Relaxed structures from a DFT study of a free-standing (110) film of 12 cation layers cut from rock salt (Fm-3m) MgO; bare

They can include metastable forms, forms that only their symmetry keeps from distorting, and reference structures, such as a clean host or a free molecule. Many lattices were held, and may come from another functional. Learned potentials proposed many of the starting structures, and made any amorphous part.

A film (12 Mg and 12 O atoms), relaxed in r2SCAN+rVV10:
24
Lattice="2.9606 0 0 0 4.1869 0 0 0 30.2" pbc="T T F"
O 1.486 0.004 7
Mg 1.486 2.097 7.084
Mg 0.005 0.004 8.367
O 0.005 2.098 8.423
O 1.486 0.005 9.924
Mg 1.486 2.098 9.943
Mg 0.005 0.005 11.389
O 0.006 2.098 11.398
O 1.486 0.005 12.88
Mg 1.486 2.098 12.884
Mg 0.006 0.005 14.357
O 0.006 2.099 14.36
O 1.486 0.006 15.84
Mg 1.486 2.099 15.843
Mg 0.005 0.006 17.316
O 0.005 2.1 17.32
O 1.485 0.007 18.802
Mg 1.485 2.1 18.811
Mg 0.004 0.007 20.257
O 0.004 2.1 20.276
O 1.484 0.007 21.777
Mg 1.484 2.101 21.833
Mg 0.004 0.007 23.115
O 0.004 2.101 23.2
